Relaxed crystal structures

ZrRe2Si6 (I4/mmm), relaxed in r2SCAN:
{"group": "I4/mmm", "cell": {"a": 3.208, "c": 24.415}, "sites": [["Zr", "2a", 0, 0, 0], ["Re", "4e", 0, 0, 0.3266], ["Si", "4e", 0, 0, 0.1145], ["Si", "4e", 0, 0, 0.2225], ["Si", "4e", 0, 0, 0.4338]]}

ZrW2Si6 (I4/mmm), no spin, relaxed in r2SCAN:
{"group": "I4/mmm", "cell": {"a": 3.223, "c": 24.843}, "sites": [["Zr", "2a", 0, 0, 0], ["W", "4e", 0, 0, 0.3286], ["Si", "4e", 0, 0, 0.1176], ["Si", "4e", 0, 0, 0.223], ["Si", "4e", 0, 0, 0.4323]]}

ZrTa2Si6 (C222), relaxed in r2SCAN:
{"group": "C222", "cell": {"a": 4.869, "b": 8.357, "c": 6.658}, "sites": [["Zr", "2b", 0, 0.5, 0], ["Ta", "4k", 0.25, 0.25, 0.3331], ["Si", "4g", 0, 0.1554, 0], ["Si", "8l", 0.239, 0.9187, 0.3377]]}

ZrRe4Si2 (Cmmm), relaxed in r2SCAN:
{"group": "Cmmm", "cell": {"a": 4.02, "b": 13.807, "c": 3.978}, "sites": [["Zr", "2a", 0, 0, 0], ["Re", "4j", 0, 0.1843, 0.5], ["Re", "4i", 0, 0.3088, 0], ["Si", "4j", 0, 0.4163, 0.5]]}

Os2ZrSi (Fm-3m), no spin, relaxed in r2SCAN:
{"group": "Fm-3m", "cell": {"a": 6.221}, "sites": [["Zr", "4a", 0, 0, 0], ["Si", "4b", 0.5, 0.5, 0.5], ["Os", "8c", 0.25, 0.25, 0.25]]}

Zr4Re7Si6 (Im-3m), no spin, relaxed in r2SCAN:
{"group": "Im-3m", "cell": {"a": 8.122}, "sites": [["Zr", "8c", 0.25, 0.25, 0.25], ["Re", "2a", 0, 0, 0], ["Re", "12d", 0.25, 0, 0.5], ["Si", "12e", 0.3072, 0, 0]]}
